Relaxed structures from a DFT study of an adlayer of Me-amd on Al/Ni-terminated NiAl(110)

They can include metastable forms and reference structures, such as a clean host or a free molecule. Learned potentials proposed many of the starting structures, and made any amorphous part.

A slab (Al32C12H27N6Ni32), relaxed in rev-vdW-DF2 with the first 32 atoms held:
109
Lattice="9.9787 0 0 -3.3262 9.408 0 0 0 27.5" pbc="T T F"
Ni 0 0 6
Al 2.495 0 6
Ni 4.989 0 6
Al 7.484 0 6
Al -0.832 2.352 6
Ni 1.663 2.352 6
Al 4.158 2.352 6
Ni 6.652 2.352 6
Ni -1.663 4.704 6
Al 0.832 4.704 6
Ni 3.326 4.704 6
Al 5.821 4.704 6
Al -2.495 7.056 6
Ni 0 7.056 6
Al 2.495 7.056 6
Ni 4.989 7.056 6
Al 0.832 1.176 8.037
Ni 3.326 1.176 8.037
Al 5.821 1.176 8.037
Ni 8.316 1.176 8.037
Ni 0 3.528 8.037
Al 2.495 3.528 8.037
Ni 4.989 3.528 8.037
Al 7.484 3.528 8.037
Al -0.832 5.88 8.037
Ni 1.663 5.88 8.037
Al 4.158 5.88 8.037
Ni 6.653 5.88 8.037
Ni -1.663 8.232 8.037
Al 0.832 8.232 8.037
Ni 3.326 8.232 8.037
Al 5.821 8.232 8.037
Ni 0.014 0.011 10.032
Al 7.485 0 9.997
Ni 6.622 2.33 10.008
Al 9.137 2.346 9.994
Al 4.147 2.362 10.022
Al 5.83 4.709 10.002
Al 7.484 7.048 10.009
Ni 5.002 7.066 9.98
Al -0.835 9.399 10.042
Ni 4.996 0 10.119
Ni 1.643 2.361 10.119
Ni -1.636 4.73 10.058
Al 0.847 4.737 10.123
Ni 3.29 4.688 10.098
Al 2.48 7.042 10.065
Ni 0.013 7.056 10.178
Ni 3.323 1.206 11.87
Ni 8.306 1.157 11.881
Ni -0.073 3.441 11.892
Ni 4.991 3.553 11.898
Ni 6.68 5.874 11.926
Ni -1.701 8.17 11.915
Ni 3.385 8.272 11.891
Al 7.446 3.497 12.046
Al 4.241 5.903 12.033
Ni 1.742 5.961 12.149
Al 5.828 8.211 12.114
Al 0.809 1.149 12.336
Al 5.842 1.198 12.34
Al 2.466 3.493 12.345
Al -0.822 5.816 12.332
Al 0.831 8.322 12.311
N 1.696 6.06 14.121
H -1.324 8.116 14.149
N -0.516 5.395 14.236
N 0.616 8.908 14.213
N 5.726 0.982 14.315
N 0.809 1.466 14.307
N 2.551 3.01 14.285
H 4.434 3.921 14.297
H 3.006 7.685 14.327
H 9.04 0.334 14.425
H 7.423 4.995 14.423
H 7.469 2.104 14.479
H 3.762 6.134 14.646
C 0.661 5.648 14.842
C 2.825 6.698 14.789
C 4.807 0.238 14.926
C -0.583 8.445 14.904
C 1.69 2.232 14.955
C 3.697 3.532 15.023
C -0.169 0.737 15.101
C 6.691 1.69 15.138
C -1.66 5.034 15.064
H 8.431 4.043 15.541
H -1.045 9.252 15.477
H 4.201 2.745 15.597
H -0.402 7.596 15.576
H -3.051 9.289 15.645
H 6.235 2.533 15.69
H 3.434 4.351 15.712
H 9.306 1.381 15.837
H 7.184 1.03 15.869
H -1.859 5.782 15.856
H 2.67 6.848 15.869
C 0.769 5.462 16.343
C 4.796 0.193 16.439
C 1.691 2.204 16.471
H 1.788 5.203 16.647
H 0.101 4.662 16.679
H 0.707 2.519 16.849
H 0.658 8.986 16.835
H 2.422 9.17 16.789
H 1.853 1.185 16.857
H 4.725 1.196 16.887
H 2.446 2.861 16.908
H 0.479 6.371 16.897

A slab (Al32C12H27N6Ni32), relaxed in rev-vdW-DF2 with the first 32 atoms held:
109
Lattice="9.9787 0 0 -3.3262 9.408 0 0 0 27.5" pbc="T T F"
Ni 0 0 6
Al 2.495 0 6
Ni 4.989 0 6
Al 7.484 0 6
Al -0.832 2.352 6
Ni 1.663 2.352 6
Al 4.158 2.352 6
Ni 6.652 2.352 6
Ni -1.663 4.704 6
Al 0.832 4.704 6
Ni 3.326 4.704 6
Al 5.821 4.704 6
Al -2.495 7.056 6
Ni 0 7.056 6
Al 2.495 7.056 6
Ni 4.989 7.056 6
Al 0.832 1.176 8.037
Ni 3.326 1.176 8.037
Al 5.821 1.176 8.037
Ni 8.316 1.176 8.037
Ni 0 3.528 8.037
Al 2.495 3.528 8.037
Ni 4.989 3.528 8.037
Al 7.484 3.528 8.037
Al -0.832 5.88 8.037
Ni 1.663 5.88 8.037
Al 4.158 5.88 8.037
Ni 6.653 5.88 8.037
Ni -1.663 8.232 8.037
Al 0.832 8.232 8.037
Ni 3.326 8.232 8.037
Al 5.821 8.232 8.037
Ni 0.037 0.005 10.023
Al 2.511 0.003 9.98
Ni 5.037 0.017 10.018
Al 9.145 2.347 10.048
Al 4.161 2.353 10.009
Al 0.833 4.708 10.014
Ni 3.307 4.684 10.004
Ni -0.021 7.031 10.048
Ni 5.008 7.035 10.038
Al 2.5 7.062 10.013
Al 4.174 9.393 10.02
Ni 6.654 2.344 10.144
Ni 1.661 2.36 10.117
Al 5.842 4.71 10.082
Al 7.476 7.017 10.097
Ni 8.299 4.703 10.154
Ni 8.341 1.114 11.912
Ni 3.33 1.164 11.858
Ni 4.907 3.501 11.906
Ni 0.004 3.587 11.901
Ni 1.658 5.868 11.906
Ni 3.357 8.224 11.942
Ni -1.605 8.324 11.873
Al 4.096 5.863 12.04
Al 0.88 8.244 12.038
Al 5.835 8.23 12.071
Ni 6.65 5.825 12.161
Al 5.8 1.156 12.335
Al 7.474 3.445 12.341
Al -0.797 5.949 12.348
Al 0.839 1.194 12.366
Al 2.459 3.514 12.445
N 6.723 5.865 14.14
H -0.442 3.66 14.232
N 1.151 1.204 14.332
N 5.761 1.473 14.285
N 7.584 2.906 14.258
H 5.048 4.65 14.287
N -1.017 6.394 14.257
H 3.979 0.396 14.377
N 2.227 3.267 14.418
H 1.023 6.773 14.434
H 6.87 8.743 14.372
H 2.749 5.273 14.633
C 6.71 2.147 14.932
C 5.531 5.457 14.86
C 7.773 6.233 14.859
C 1.739 2.182 15.028
C 8.799 3.292 14.968
H 4.8 6.285 14.951
C 0.671 0.05 15.075
C 4.765 0.752 15.063
C 0.124 6.774 15.07
C 2.601 4.389 15.27
H -0.735 2.431 15.482
H 0.024 7.788 15.497
H -1.838 8.931 15.589
H 1.871 9.281 15.578
H -1.345 4.097 15.702
H -0.102 0.315 15.824
H 4.279 1.395 15.815
H 3.536 4.206 15.829
H 5.742 5.062 15.868
H 0.299 6.068 15.902
H 1.812 4.635 15.999
C 6.816 2.007 16.434
C 7.62 6.466 16.352
C 1.817 2.078 16.538
H 6.684 7.001 16.566
H 7.201 1.005 16.696
H -1.528 7.048 16.762
H 1.953 1.039 16.861
H 5.826 2.097 16.901
H 2.64 2.673 16.947
H 7.476 2.756 16.881
H 7.583 5.514 16.908
H 0.884 2.442 17.003

A slab (Al32C12H27N6Ni32), relaxed in rev-vdW-DF2 with the first 32 atoms held:
109
Lattice="9.9787 0 0 -3.3262 9.408 0 0 0 27.5" pbc="T T F"
Ni 0 0 6
Al 2.495 0 6
Ni 4.989 0 6
Al 7.484 0 6
Al -0.832 2.352 6
Ni 1.663 2.352 6
Al 4.158 2.352 6
Ni 6.652 2.352 6
Ni -1.663 4.704 6
Al 0.832 4.704 6
Ni 3.326 4.704 6
Al 5.821 4.704 6
Al -2.495 7.056 6
Ni 0 7.056 6
Al 2.495 7.056 6
Ni 4.989 7.056 6
Al 0.832 1.176 8.037
Ni 3.326 1.176 8.037
Al 5.821 1.176 8.037
Ni 8.316 1.176 8.037
Ni 0 3.528 8.037
Al 2.495 3.528 8.037
Ni 4.989 3.528 8.037
Al 7.484 3.528 8.037
Al -0.832 5.88 8.037
Ni 1.663 5.88 8.037
Al 4.158 5.88 8.037
Ni 6.653 5.88 8.037
Ni -1.663 8.232 8.037
Al 0.832 8.232 8.037
Ni 3.326 8.232 8.037
Al 5.821 8.232 8.037
Ni 0.036 0.012 10.013
Al 2.512 0 9.974
Ni 5.033 0.016 10.02
Al 4.164 2.357 10.017
Al 9.14 2.351 10.037
Al 0.826 4.702 10.017
Ni 3.305 4.681 10.003
Ni -0.026 7.025 10.047
Ni 5.004 7.046 10.044
Al 2.497 7.061 10.009
Al 4.167 9.405 10.021
Ni 1.659 2.353 10.111
Ni 6.654 2.359 10.146
Al 5.842 4.724 10.095
Al 7.468 7.019 10.098
Ni 8.287 4.707 10.174
Ni 3.326 1.151 11.85
Ni 8.335 1.146 11.913
Ni 4.923 3.514 11.914
Ni -0.016 3.564 11.899
Ni 1.657 5.87 11.897
Ni 3.349 8.221 11.932
Ni -1.61 8.329 11.864
Al 4.097 5.85 12.033
Al 0.868 8.233 12.045
Al 5.829 8.274 12.053
Ni 6.626 5.899 12.214
Al 5.793 1.154 12.329
Al -0.815 5.927 12.325
Al 0.834 1.199 12.367
Al 2.454 3.51 12.396
Al 7.439 3.466 12.376
N 6.711 6.218 14.202
N 1.176 1.228 14.324
N 5.748 1.415 14.29
N 7.549 2.887 14.286
H -0.467 3.614 14.272
N -0.949 6.208 14.255
H 1.128 6.309 14.328
H 4.64 6.531 14.343
H 4.003 0.272 14.374
N 2.34 3.237 14.369
H 6.84 8.803 14.383
H 3.157 5.135 14.541
C 6.69 2.093 14.944
C -2.13 6.258 14.891
C 1.829 2.178 15.001
C 8.776 3.232 15
C 0.278 6.299 15.031
C 5.505 6.389 15.002
C 0.721 0.067 15.069
C 4.804 0.609 15.053
C 3.029 4.241 15.163
H -0.763 2.349 15.481
H 4.036 3.898 15.465
H -1.76 8.901 15.486
H 1.956 9.118 15.486
H 0.334 7.225 15.633
H 5.547 7.291 15.642
H 0.419 5.434 15.705
H 5.309 5.521 15.653
H -1.358 4.01 15.765
H 0.027 0.326 15.892
H 4.327 1.177 15.865
H 2.468 4.547 16.062
C 6.841 1.907 16.438
C -2.183 6.333 16.405
C 1.953 2.062 16.507
H 7.406 0.981 16.647
H 2.053 1.018 16.824
H 7.146 5.536 16.8
H 7.362 7.284 16.752
H 5.865 1.802 16.925
H 2.81 2.619 16.897
H 7.374 2.741 16.907
H -1.196 6.228 16.863
H 1.046 2.464 16.993

A slab (Al32C16H36N8Ni32), relaxed in rev-vdW-DF2 with the first 32 atoms held:
124
Lattice="9.9787 0 0 -3.3262 9.408 0 0 0 27.5" pbc="T T F"
Ni 0 0 6
Al 2.495 0 6
Ni 4.989 0 6
Al 7.484 0 6
Al -0.832 2.352 6
Ni 1.663 2.352 6
Al 4.158 2.352 6
Ni 6.652 2.352 6
Ni -1.663 4.704 6
Al 0.832 4.704 6
Ni 3.326 4.704 6
Al 5.821 4.704 6
Al -2.495 7.056 6
Ni 0 7.056 6
Al 2.495 7.056 6
Ni 4.989 7.056 6
Al 0.832 1.176 8.037
Ni 3.326 1.176 8.037
Al 5.821 1.176 8.037
Ni 8.316 1.176 8.037
Ni 0 3.528 8.037
Al 2.495 3.528 8.037
Ni 4.989 3.528 8.037
Al 7.484 3.528 8.037
Al -0.832 5.88 8.037
Ni 1.663 5.88 8.037
Al 4.158 5.88 8.037
Ni 6.653 5.88 8.037
Ni -1.663 8.232 8.037
Al 0.832 8.232 8.037
Ni 3.326 8.232 8.037
Al 5.821 8.232 8.037
Al 2.498 0.008 10.007
Al 9.141 2.346 10.007
Ni 1.664 2.351 10.05
Al 4.165 2.356 10.005
Ni 6.654 2.351 10.05
Al 0.83 4.696 10.005
Al 5.824 4.712 10.007
Al -2.487 7.06 10.005
Ni 0.002 7.055 10.05
Al 2.488 7.051 10.007
Ni 4.99 7.055 10.05
Al 4.157 9.4 10.005
Ni -1.661 4.703 10.113
Ni 3.328 4.703 10.113
Ni -3.324 9.407 10.113
Ni 1.665 9.407 10.113
Ni 3.31 1.216 11.865
Ni 8.273 1.178 11.865
Ni 0.02 3.494 11.864
Ni 5.028 3.52 11.864
Ni 1.62 5.882 11.865
Ni 6.636 5.92 11.865
Ni -1.624 8.224 11.864
Ni 3.347 8.198 11.864
Al 0.835 1.154 12.278
Al 5.79 1.171 12.287
Al 7.506 3.532 12.278
Al 2.489 3.559 12.287
Al -0.863 5.875 12.287
Al 4.162 5.858 12.278
Al 0.854 8.236 12.278
Al 5.815 8.263 12.287
N 0.973 0.638 14.208
N 5.3 1.086 14.232
H 2.84 1.526 14.225
H 7.825 1.518 14.225
H 5.214 3.141 14.201
H 0.439 3.447 14.2
N 8.039 3.574 14.208
N 2.406 4.05 14.231
N 4.3 5.341 14.208
N -1.353 5.79 14.231
H 1.171 6.221 14.225
H 6.167 6.229 14.225
H -1.441 7.845 14.2
H 3.766 8.148 14.201
N 1.386 8.278 14.208
N 5.732 8.754 14.232
C 2.221 0.909 14.889
C 5.136 2.335 14.946
C 8.199 2.307 14.89
C 1.174 3.788 14.946
C -1.623 4.67 14.896
C 3.372 4.677 14.896
C 5.547 5.613 14.889
C -1.517 7.039 14.946
C 1.546 7.011 14.889
C 4.5 8.491 14.946
C -3.28 9.382 14.896
C 1.703 9.373 14.896
H -0.721 2.107 15.078
H 6.089 4.681 15.078
H 2.606 6.81 15.077
H -0.563 9.385 15.076
H 4.15 2.397 15.421
H 0.788 4.696 15.421
H -2.503 7.101 15.421
H 4.112 9.401 15.419
H 5.892 2.507 15.726
H 1.264 3.016 15.725
H -0.76 7.212 15.725
H 4.59 7.722 15.727
H 2.098 1.427 15.854
H 7.668 2.251 15.854
H 5.423 6.133 15.853
H 1.016 6.955 15.854
C -1.58 4.622 16.411
C 3.432 4.653 16.411
C 1.745 9.325 16.412
C -3.221 9.359 16.412
H 5.428 0.858 16.844
H -0.026 0.962 16.832
H -0.916 3.814 16.752
H 2.669 3.997 16.842
H 4.416 4.299 16.752
H 7.4 4.414 16.832
H -1.219 5.561 16.843
H 3.292 5.663 16.833
H 2.412 8.52 16.752
H 5.99 8.71 16.844
H -2.24 8.998 16.752
H 0.747 9.112 16.832

A slab (Al32C16H36N8Ni32), relaxed in rev-vdW-DF2 with the first 32 atoms held:
124
Lattice="9.9787 0 0 -3.3262 9.408 0 0 0 27.5" pbc="T T F"
Ni 0 0 6
Al 2.495 0 6
Ni 4.989 0 6
Al 7.484 0 6
Al -0.832 2.352 6
Ni 1.663 2.352 6
Al 4.158 2.352 6
Ni 6.652 2.352 6
Ni -1.663 4.704 6
Al 0.832 4.704 6
Ni 3.326 4.704 6
Al 5.821 4.704 6
Al -2.495 7.056 6
Ni 0 7.056 6
Al 2.495 7.056 6
Ni 4.989 7.056 6
Al 0.832 1.176 8.037
Ni 3.326 1.176 8.037
Al 5.821 1.176 8.037
Ni 8.316 1.176 8.037
Ni 0 3.528 8.037
Al 2.495 3.528 8.037
Ni 4.989 3.528 8.037
Al 7.484 3.528 8.037
Al -0.832 5.88 8.037
Ni 1.663 5.88 8.037
Al 4.158 5.88 8.037
Ni 6.653 5.88 8.037
Ni -1.663 8.232 8.037
Al 0.832 8.232 8.037
Ni 3.326 8.232 8.037
Al 5.821 8.232 8.037
Al 7.49 0.005 10.007
Ni 1.669 2.348 10.05
Al 4.155 2.344 10.007
Ni 6.658 2.348 10.05
Al -0.821 2.353 10.005
Al 0.838 4.709 10.007
Al 5.823 4.693 10.005
Al 7.481 7.048 10.007
Al 2.506 7.058 10.005
Ni 4.995 7.052 10.05
Al -0.829 9.397 10.004
Ni -1.658 4.699 10.113
Ni 3.333 4.7 10.113
Ni 0.005 7.052 10.05
Ni -3.321 9.404 10.113
Ni 1.669 9.404 10.113
Ni 3.29 1.172 11.863
Ni 8.306 1.212 11.864
Ni 0.045 3.515 11.864
Ni 5.018 3.489 11.865
Ni 1.655 5.915 11.864
Ni 6.616 5.876 11.864
Ni -1.636 8.193 11.864
Ni 3.372 8.218 11.865
Al 5.832 1.149 12.278
Al 0.807 1.166 12.287
Al 2.523 3.527 12.274
Al 7.485 3.554 12.29
Al -0.821 5.853 12.275
Al 4.133 5.87 12.29
Al 5.85 8.23 12.277
Al 0.833 8.257 12.285
N 5.976 0.623 14.207
N 0.323 1.077 14.233
H 2.856 1.502 14.207
H 7.843 1.514 14.22
H 0.23 3.131 14.204
H 5.445 3.44 14.213
N 3.065 3.559 14.203
N 7.412 4.043 14.236
N -0.673 5.334 14.204
N 3.652 5.775 14.237
H 1.196 6.218 14.21
H 6.171 6.212 14.22
H 3.569 7.83 14.216
H -1.215 8.153 14.201
N 6.388 8.269 14.206
N 0.756 8.74 14.23
C 7.225 0.897 14.887
C 0.16 2.324 14.95
C 3.227 2.289 14.878
C -1.597 4.67 14.896
C 3.382 4.652 14.896
C 0.579 5.604 14.879
C 6.551 7 14.884
C -0.476 8.482 14.947
C -3.271 9.363 14.896
C 1.725 9.363 14.895
C 6.183 3.78 14.956
C 3.49 7.021 14.957
H 4.286 2.09 15.068
H 1.12 4.671 15.065
H -2.368 6.798 15.065
H 4.442 9.375 15.076
H -0.824 2.383 15.43
H 5.799 4.689 15.433
H 2.504 7.082 15.432
H -0.853 9.389 15.432
H 0.92 2.498 15.725
H 6.276 3.009 15.734
H 4.246 7.188 15.738
H -0.389 7.703 15.719
H 7.101 1.419 15.85
H 2.693 2.226 15.84
H 0.461 6.125 15.843
H 6.025 6.943 15.851
C -1.531 4.646 16.411
C 3.424 4.594 16.411
C -3.226 9.312 16.411
C 1.786 9.331 16.41
H 4.091 3.787 16.747
H -0.543 4.3 16.748
H -2.562 8.503 16.75
H 2.783 9.016 16.75
H 0.463 0.842 16.843
H 4.929 0.923 16.837
H 7.691 3.984 16.845
H 2.426 4.379 16.829
H 3.781 5.532 16.849
H -1.677 5.655 16.832
H 1.049 8.641 16.835
H 5.755 9.104 16.833

A slab (Al32C16H36N8Ni32), relaxed in rev-vdW-DF2 with the first 32 atoms held:
124
Lattice="9.9787 0 0 -3.3262 9.408 0 0 0 27.5" pbc="T T F"
Ni 0 0 6
Al 2.495 0 6
Ni 4.989 0 6
Al 7.484 0 6
Al -0.832 2.352 6
Ni 1.663 2.352 6
Al 4.158 2.352 6
Ni 6.652 2.352 6
Ni -1.663 4.704 6
Al 0.832 4.704 6
Ni 3.326 4.704 6
Al 5.821 4.704 6
Al -2.495 7.056 6
Ni 0 7.056 6
Al 2.495 7.056 6
Ni 4.989 7.056 6
Al 0.832 1.176 8.037
Ni 3.326 1.176 8.037
Al 5.821 1.176 8.037
Ni 8.316 1.176 8.037
Ni 0 3.528 8.037
Al 2.495 3.528 8.037
Ni 4.989 3.528 8.037
Al 7.484 3.528 8.037
Al -0.832 5.88 8.037
Ni 1.663 5.88 8.037
Al 4.158 5.88 8.037
Ni 6.653 5.88 8.037
Ni -1.663 8.232 8.037
Al 0.832 8.232 8.037
Ni 3.326 8.232 8.037
Al 5.821 8.232 8.037
Al 7.482 0.013 10.003
Al -0.831 2.36 10.005
Al 4.145 2.35 10.005
Al 0.828 4.716 10.006
Al 5.813 4.7 10.006
Ni -0.007 7.061 10.05
Al 2.495 7.064 10.007
Al 7.472 7.055 10.006
Al -0.838 9.405 10.008
Ni 4.984 0.006 10.113
Ni 9.975 0.004 10.113
Ni 1.656 2.357 10.05
Ni 6.645 2.356 10.051
Ni 3.318 4.707 10.113
Ni 8.309 4.708 10.113
Ni 4.983 7.062 10.05
Ni 3.275 1.193 11.868
Ni 8.286 1.22 11.864
Ni 0.028 3.531 11.863
Ni 4.992 3.498 11.862
Ni 1.629 5.925 11.866
Ni 6.6 5.893 11.865
Ni -1.655 8.202 11.865
Ni 3.358 8.242 11.86
Al 0.794 1.18 12.281
Al 5.813 1.164 12.287
Al 2.506 3.542 12.286
Al 7.464 3.563 12.282
Al -0.842 5.862 12.28
Al 4.117 5.885 12.272
Al 5.836 8.245 12.281
Al 0.816 8.274 12.279
H 3.536 7.889 14.136
N 5.928 0.681 14.228
N 0.29 1.113 14.221
H 7.855 1.409 14.17
H 0.233 3.171 14.168
H 5.38 3.469 14.166
N 3.011 3.616 14.223
N 7.35 4.064 14.221
N -0.737 5.357 14.216
N 3.598 5.832 14.208
H 6.146 6.251 14.249
H -1.192 7.992 14.236
N 6.355 8.305 14.217
N 0.71 8.794 14.216
H 2.83 1.56 14.268
H 1.125 6.252 14.251
C 0.012 -0.001 14.896
C 4.982 0.026 14.9
C 7.19 0.918 14.896
C 0.112 2.371 14.915
C 3.169 2.365 14.932
C 6.106 3.813 14.919
C 3.323 4.724 14.893
C 8.309 4.695 14.895
C 0.498 5.642 14.915
C 6.495 7.047 14.919
C 3.43 7.096 14.894
C -0.511 8.498 14.935
H 1.042 4.715 15.123
H 4.223 2.185 15.165
H 7.546 6.85 15.152
H 4.331 9.383 15.192
H 2.329 0.01 15.275
H 9.084 2.45 15.339
H 2.433 7.177 15.336
H 5.718 4.726 15.382
H 0.833 2.541 15.728
H 6.178 3.047 15.706
H 4.165 7.276 15.692
H 7.119 1.556 15.792
H -0.356 7.861 15.819
H 2.604 2.319 15.878
H 0.353 6.172 15.87
H 5.93 7 15.864
C 4.939 0.018 16.415
C -1.623 4.666 16.411
C 3.362 4.704 16.409
C -3.28 9.372 16.412
H 4.04 0.545 16.773
H 0.377 0.917 16.838
H 4.029 3.905 16.765
H 7.576 4.023 16.833
H -0.649 4.292 16.758
H 2.365 4.498 16.832
H -1.746 5.676 16.836
H 3.718 5.652 16.823
H 1.553 8.4 16.811
H -2.593 8.587 16.761
H 5.707 9.136 16.831
H 5.814 0.503 16.858

A slab (Al32C20H45N10Ni32), relaxed in rev-vdW-DF2 with the first 32 atoms held:
139
Lattice="9.9787 0 0 -3.3262 9.408 0 0 0 27.5" pbc="T T F"
Ni 0 0 6
Al 2.495 0 6
Ni 4.989 0 6
Al 7.484 0 6
Al -0.832 2.352 6
Ni 1.663 2.352 6
Al 4.158 2.352 6
Ni 6.652 2.352 6
Ni -1.663 4.704 6
Al 0.832 4.704 6
Ni 3.326 4.704 6
Al 5.821 4.704 6
Al -2.495 7.056 6
Ni 0 7.056 6
Al 2.495 7.056 6
Ni 4.989 7.056 6
Al 0.832 1.176 8.037
Ni 3.326 1.176 8.037
Al 5.821 1.176 8.037
Ni 8.316 1.176 8.037
Ni 0 3.528 8.037
Al 2.495 3.528 8.037
Ni 4.989 3.528 8.037
Al 7.484 3.528 8.037
Al -0.832 5.88 8.037
Ni 1.663 5.88 8.037
Al 4.158 5.88 8.037
Ni 6.653 5.88 8.037
Ni -1.663 8.232 8.037
Al 0.832 8.232 8.037
Ni 3.326 8.232 8.037
Al 5.821 8.232 8.037
Ni 5.038 0.01 10.029
Al -0.81 2.385 10.048
Ni 1.724 2.405 10.006
Al 4.193 2.35 9.997
Al 0.841 4.697 10.031
Ni 3.342 4.677 10.027
Ni -0.085 6.991 10.015
Al 2.489 7.036 10.023
Al -0.825 9.396 9.999
Ni 6.635 9.396 10.013
Ni 6.715 2.372 10.089
Ni -1.662 4.716 10.092
Al 5.851 4.693 10.09
Al 7.408 7.021 10.125
Ni 4.981 7.054 10.057
Al 4.202 9.396 10.138
Al 0.942 1.179 11.925
Ni 3.4 1.201 11.884
Ni 4.883 3.454 11.922
Ni 1.659 5.803 11.946
Ni -1.687 8.226 11.93
Al 0.757 8.174 11.928
Ni 8.422 1.363 12.035
Ni 0.135 3.533 11.995
Ni 3.208 8.141 11.994
Al 5.92 1.166 12.124
Al 4.14 5.896 12.072
Ni 6.601 5.772 12.154
Al -0.81 5.846 12.301
Al 2.525 3.589 12.765
Al 6.336 7.865 13.405
Al 8.283 3.225 13.605
N 8.691 0.26 13.766
N 3.077 9.222 13.76
H 3.097 1.208 13.913
H 5.61 3.153 13.862
N 7.014 4.714 13.977
H 1.043 8.779 14.012
H 0.268 1.657 14.104
N -1.095 5.957 14.264
H 0.747 0.006 14.446
C 7.523 0.08 14.457
C -0.105 0.712 14.525
C 5.843 4.016 14.533
H 4.951 4.637 14.533
N 2.895 3.169 14.647
H 0.892 6.381 14.599
H 4.478 6.49 14.614
C 1.974 8.742 14.593
H 0.427 3.784 14.667
C 3.26 1.779 14.854
C 7.851 5.413 14.857
H 2.17 7.703 14.886
C -0.082 6.637 15.037
H -0.282 7.716 15.012
H 4.325 1.662 15.11
N 6.105 7.565 15.389
H 6.032 3.591 15.536
H 1.786 9.359 15.481
H -0.271 0.849 15.586
H 2.648 1.269 15.621
N 8.703 2.958 15.609
C 4.915 6.759 15.589
C 0.114 3.401 15.653
C 2.903 3.932 15.786
N 2.512 5.177 15.766
C 7.381 0.223 15.921
H 0.826 2.602 15.906
H 6.764 1.12 16.123
H 5.108 5.822 16.131
H -0.067 6.322 16.085
H 4.115 7.261 16.131
C 7.727 5.471 16.344
H 8.322 0.353 16.45
H 0.265 4.22 16.37
H 3.516 8.796 16.373
C 6.714 8.039 16.526
N -2.081 8.594 16.465
H 6.772 5.102 16.718
H -2.054 6.489 16.663
H -1.468 4.875 16.813
H 4.205 2.593 16.899
C 8.22 2.722 16.88
H 1.983 6.875 16.873
C 2.332 5.843 17.039
C 3.356 3.263 17.072
N 6.945 2.717 17.167
H -0.377 9.29 17.439
H 2.545 2.662 17.519
H 0.157 1.928 17.588
H 1.564 5.353 17.677
H 3.245 5.913 17.664
C -1.378 8.902 17.689
H 3.663 4.006 17.817
H 4.987 7.577 17.835
C 6.05 7.828 17.88
C -0.732 2.443 17.973
H 1.458 0.259 18.326
H -1.225 8.012 18.338
H -0.379 3.377 18.447
H 6.561 7.014 18.422
C 6.529 2.404 18.519
H 6.165 8.733 18.494
H 5.446 2.561 18.61
H 6.722 1.347 18.8
H 8.81 1.824 18.764
H 7.013 3.035 19.289

A slab (Al32C20H45N10Ni32), relaxed in rev-vdW-DF2 with the first 32 atoms held:
139
Lattice="9.9787 0 0 -3.3262 9.408 0 0 0 27.5" pbc="T T F"
Ni 0 0 6
Al 2.495 0 6
Ni 4.989 0 6
Al 7.484 0 6
Al -0.832 2.352 6
Ni 1.663 2.352 6
Al 4.158 2.352 6
Ni 6.652 2.352 6
Ni -1.663 4.704 6
Al 0.832 4.704 6
Ni 3.326 4.704 6
Al 5.821 4.704 6
Al -2.495 7.056 6
Ni 0 7.056 6
Al 2.495 7.056 6
Ni 4.989 7.056 6
Al 0.832 1.176 8.037
Ni 3.326 1.176 8.037
Al 5.821 1.176 8.037
Ni 8.316 1.176 8.037
Ni 0 3.528 8.037
Al 2.495 3.528 8.037
Ni 4.989 3.528 8.037
Al 7.484 3.528 8.037
Al -0.832 5.88 8.037
Ni 1.663 5.88 8.037
Al 4.158 5.88 8.037
Ni 6.653 5.88 8.037
Ni -1.663 8.232 8.037
Al 0.832 8.232 8.037
Ni 3.326 8.232 8.037
Al 5.821 8.232 8.037
Ni 5.04 0.02 10.036
Al -0.811 2.379 10.05
Ni 1.723 2.404 10.002
Al 4.191 2.354 9.994
Al 0.839 4.697 10.033
Ni 3.337 4.683 10.02
Ni -0.085 6.991 10.018
Al 2.486 7.043 10.026
Ni 4.977 7.058 10.05
Al -0.82 9.397 10.001
Ni 6.638 9.389 10.016
Ni 6.713 2.371 10.094
Ni -1.662 4.708 10.091
Al 5.845 4.692 10.079
Al 7.406 7.01 10.129
Al 4.198 9.396 10.134
Al 0.952 1.176 11.927
Ni 3.407 1.215 11.888
Ni 4.867 3.473 11.917
Ni 1.655 5.808 11.946
Ni -1.684 8.22 11.922
Al 0.756 8.178 11.936
Ni 8.437 1.323 12.029
Ni 0.138 3.522 11.991
Ni 3.206 8.15 11.996
Al 5.925 1.188 12.147
Ni 6.609 5.715 12.142
Al 4.136 5.903 12.066
Al -0.813 5.834 12.308
Al 2.515 3.597 12.774
Al 6.315 7.828 13.35
Al 8.3 3.169 13.599
N 8.701 0.241 13.766
N 3.074 9.273 13.779
H 3.095 1.232 13.94
H 5.058 3.908 13.953
N 7.043 4.646 14.001
H 1.031 8.88 14.034
H 0.322 1.585 14.103
N -1.102 5.95 14.265
C 7.542 0.051 14.468
C -0.081 0.651 14.524
H 4.859 5.932 14.495
H -2.58 9.326 14.453
H 6.236 2.749 14.611
C 5.967 3.825 14.578
H 0.865 6.449 14.593
C 1.965 8.8 14.607
N 2.873 3.192 14.659
H 0.413 3.756 14.674
C 3.242 1.806 14.881
C 7.875 5.362 14.871
H 2.13 7.748 14.868
C -0.117 6.687 15.022
H -0.348 7.76 14.967
H 4.302 1.694 15.156
N 6.071 7.425 15.305
C 4.922 6.542 15.406
H 3.948 7.041 15.468
H 1.812 9.392 15.519
H -0.247 0.8 15.584
H 2.624 1.298 15.646
N 8.697 2.892 15.591
H 5.72 4.07 15.612
C 0.1 3.353 15.652
C 2.868 3.967 15.792
N 2.433 5.195 15.763
C 7.434 0.072 15.945
H 0.823 2.563 15.899
H -0.094 6.4 16.078
H 6.761 0.9 16.229
H 4.983 5.843 16.25
H 3.66 8.56 16.33
H 0.239 4.166 16.38
C 7.768 5.41 16.36
H 8.378 0.243 16.454
C 6.596 7.897 16.486
N -2.224 8.504 16.502
H 6.827 5.017 16.746
H -2.043 6.432 16.684
H -1.408 4.832 16.82
H 1.941 6.924 16.838
C 8.194 2.645 16.855
H 4.245 2.705 16.902
C 2.278 5.891 17.021
N 6.916 2.614 17.128
C 3.351 3.315 17.077
H 2.578 2.654 17.505
H 0.166 1.952 17.593
H 3.199 5.963 17.632
H -0.63 9.312 17.571
H 1.512 5.425 17.678
H 4.821 7.357 17.692
H 3.599 4.064 17.838
C 5.874 7.627 17.799
C -1.597 8.819 17.764
C -0.768 2.388 17.964
H 6.378 6.813 18.348
H 1.145 0.091 18.419
H -1.381 7.916 18.376
H 5.932 8.518 18.441
C 6.509 2.306 18.485
H -0.501 3.32 18.493
H 5.423 2.437 18.578
H 8.792 1.704 18.714
H 6.727 1.256 18.779
H 6.98 2.955 19.249
